Relaxed structures from a DFT study of AlH3(N(CH3)3) adsorbed on Al/Co-terminated CoAl(110)

They can include metastable forms and reference structures, such as a clean host or a free molecule. Learned potentials proposed many of the starting structures, and made any amorphous part.

A slab (Al33C3Co32H12N), relaxed in rev-vdW-DF2 with the first 32 atoms held:
81
Lattice="9.8332 0 0 -3.2777 9.2708 0 0 0 25" pbc="T T F"
Al 0 0 6
Co 2.458 0 6
Al 4.917 0 6
Co 7.375 0 6
Co -0.819 2.318 6
Al 1.639 2.318 6
Co 4.097 2.318 6
Al 6.555 2.318 6
Al -1.639 4.635 6
Co 0.819 4.635 6
Al 3.278 4.635 6
Co 5.736 4.635 6
Co -2.458 6.953 6
Al 0 6.953 6
Co 2.458 6.953 6
Al 4.917 6.953 6
Co 0.819 1.159 8.007
Al 3.278 1.159 8.007
Co 5.736 1.159 8.007
Al 8.194 1.159 8.007
Al 0 3.477 8.007
Co 2.458 3.477 8.007
Al 4.917 3.477 8.007
Co 7.375 3.477 8.007
Co -0.819 5.794 8.007
Al 1.639 5.794 8.007
Co 4.097 5.794 8.007
Al 6.555 5.794 8.007
Al -1.639 8.112 8.007
Co 0.819 8.112 8.007
Al 3.278 8.112 8.007
Co 5.736 8.112 8.007
Al 0.003 0.005 10.038
Co 2.452 0.003 9.993
Al 4.909 0.005 10.014
Co -0.816 2.311 9.996
Al 1.639 2.318 10.021
Co 4.093 2.322 9.993
Al 6.556 2.317 10.004
Al -1.631 4.63 10.012
Co 0.827 4.634 9.996
Al 3.274 4.631 10.039
Co 5.715 4.644 10
Co 2.474 6.937 10.007
Al 0.001 6.953 10.004
Al 4.916 6.954 10.042
Co 7.36 6.97 10
Co 4.117 9.261 10.007
Co 5.739 1.185 11.931
Co 7.368 3.455 11.929
Co -0.801 5.808 11.929
Co 0.796 8.1 11.931
Co 0.831 1.177 11.955
Co 2.445 3.46 11.956
Al 6.601 5.763 12.019
Al 3.214 8.158 12.044
Al 3.291 1.149 12.143
Al 8.182 1.165 12.124
Al -0.015 3.487 12.14
Al 4.926 3.466 12.107
Al 1.63 5.804 12.124
Co 4.104 5.787 12.1
Al -1.625 8.106 12.107
Co 5.747 8.109 12.098
H 3.864 5.427 13.581
H 6.005 8.464 13.576
Al 4.812 7.031 14.034
H -1.999 5.956 14.74
H 6.789 4.513 14.757
H 3.787 7.761 15.043
C 7.1 5.395 15.335
N 5.923 6.25 15.631
H -2.722 7.995 15.821
H 4.638 4.583 15.869
H 7.569 5.066 16.28
C 4.957 5.464 16.442
C 6.379 7.43 16.413
H 5.517 8.073 16.633
H 4.081 6.086 16.666
H 5.436 5.135 17.379
H 6.849 7.096 17.353

A slab (Al33C3Co32H12N), relaxed in rev-vdW-DF2 with the first 32 atoms held:
81
Lattice="9.8332 0 0 -3.2777 9.2708 0 0 0 25" pbc="T T F"
Al 0 0 6
Co 2.458 0 6
Al 4.917 0 6
Co 7.375 0 6
Co -0.819 2.318 6
Al 1.639 2.318 6
Co 4.097 2.318 6
Al 6.555 2.318 6
Al -1.639 4.635 6
Co 0.819 4.635 6
Al 3.278 4.635 6
Co 5.736 4.635 6
Co -2.458 6.953 6
Al 0 6.953 6
Co 2.458 6.953 6
Al 4.917 6.953 6
Co 0.819 1.159 8.007
Al 3.278 1.159 8.007
Co 5.736 1.159 8.007
Al 8.194 1.159 8.007
Al 0 3.477 8.007
Co 2.458 3.477 8.007
Al 4.917 3.477 8.007
Co 7.375 3.477 8.007
Co -0.819 5.794 8.007
Al 1.639 5.794 8.007
Co 4.097 5.794 8.007
Al 6.555 5.794 8.007
Al -1.639 8.112 8.007
Co 0.819 8.112 8.007
Al 3.278 8.112 8.007
Co 5.736 8.112 8.007
Co 2.439 0.009 9.999
Co -0.803 2.303 10.007
Al 1.637 2.318 10.042
Co 4.082 2.333 9.999
Al 6.556 2.316 10.006
Co 0.839 4.625 10.007
Al 3.28 4.64 10.037
Co 5.731 4.639 9.991
Al 8.188 4.64 10.013
Co 2.462 6.947 9.997
Al 0.001 6.953 10.006
Al 4.916 6.954 10.022
Co 7.37 6.957 9.991
Al 1.647 9.266 10.013
Co 4.104 9.269 9.997
Al 6.552 9.267 10.038
Co 5.75 1.167 11.935
Co 7.354 3.468 11.931
Co -0.819 5.817 11.931
Co 0.817 8.096 11.934
Al 3.323 1.129 12.024
Co 4.107 5.811 11.955
Co 5.723 8.097 11.955
Co 0.825 1.151 12.098
Al 8.183 1.17 12.125
Al -0.06 3.519 12.051
Co 2.468 3.474 12.096
Al 4.931 3.472 12.093
Al 1.625 5.801 12.124
Al 6.567 5.786 12.142
Al -1.63 8.099 12.092
Al 3.264 8.122 12.145
H 0.58 0.794 13.58
H 2.719 3.831 13.575
Al 1.558 2.376 14.047
H 0.065 9.014 14.6
H 4.646 1.766 14.666
H 0.535 3.113 15.044
C 2.819 0.046 15.519
H -1.473 8.895 15.507
N 2.745 1.53 15.595
C 4.128 2.078 15.585
H 4.093 3.175 15.62
H 0.092 8.928 16.393
H 4.685 1.699 16.459
H 1.079 1.502 16.91
C 2.1 1.9 16.882
H 2.048 2.991 16.969
H 2.688 1.483 17.717

A slab (Al33C3Co32H12N), relaxed in rev-vdW-DF2 with the first 32 atoms held:
81
Lattice="9.8332 0 0 -3.2777 9.2708 0 0 0 25" pbc="T T F"
Al 0 0 6
Co 2.458 0 6
Al 4.917 0 6
Co 7.375 0 6
Co -0.819 2.318 6
Al 1.639 2.318 6
Co 4.097 2.318 6
Al 6.555 2.318 6
Al -1.639 4.635 6
Co 0.819 4.635 6
Al 3.278 4.635 6
Co 5.736 4.635 6
Co -2.458 6.953 6
Al 0 6.953 6
Co 2.458 6.953 6
Al 4.917 6.953 6
Co 0.819 1.159 8.007
Al 3.278 1.159 8.007
Co 5.736 1.159 8.007
Al 8.194 1.159 8.007
Al 0 3.477 8.007
Co 2.458 3.477 8.007
Al 4.917 3.477 8.007
Co 7.375 3.477 8.007
Co -0.819 5.794 8.007
Al 1.639 5.794 8.007
Co 4.097 5.794 8.007
Al 6.555 5.794 8.007
Al -1.639 8.112 8.007
Co 0.819 8.112 8.007
Al 3.278 8.112 8.007
Co 5.736 8.112 8.007
Al 4.916 0 10.021
Co 7.37 0.005 9.993
Al 1.646 2.312 10.012
Co 4.104 2.316 9.996
Al 6.552 2.313 10.038
Co 8.993 2.326 10
Al -1.64 4.636 10.041
Al 3.279 4.635 10.004
Co 5.752 4.62 10.007
Co 0.805 4.652 10
Co -2.438 6.943 10.007
Al 0.003 6.958 10.039
Co 2.452 6.956 9.993
Al 4.91 6.958 10.014
Al -3.277 9.27 10.004
Co -0.816 9.264 9.996
Co 0.813 1.137 11.929
Co 2.477 3.49 11.929
Co 4.074 5.783 11.931
Co 5.74 8.137 11.931
Co 5.723 1.142 11.955
Al 0.045 3.444 12.018
Al 6.491 5.839 12.044
Co 0.831 8.13 11.956
Al 8.204 1.147 12.108
Al 3.263 1.17 12.14
Al 4.907 3.486 12.123
Co 7.381 3.467 12.098
Co -0.81 5.79 12.1
Al 1.652 5.789 12.107
Al -1.651 8.117 12.125
Al 3.291 8.102 12.143
H 7.131 3.106 13.575
H -0.548 6.134 13.581
Al 8.087 4.706 14.035
H 0.299 2.229 14.73
H 1.296 3.704 14.76
H 7.057 5.425 15.047
C 0.573 3.107 15.332
N -0.635 3.917 15.63
H 7.967 2.201 15.805
H 0.49 5.695 15.882
H 1.039 2.772 16.276
C 8.243 3.08 16.403
C -0.229 5.089 16.45
H 7.342 3.667 16.623
H -1.114 5.696 16.678
H 8.714 2.747 17.343
H 0.243 4.744 17.385
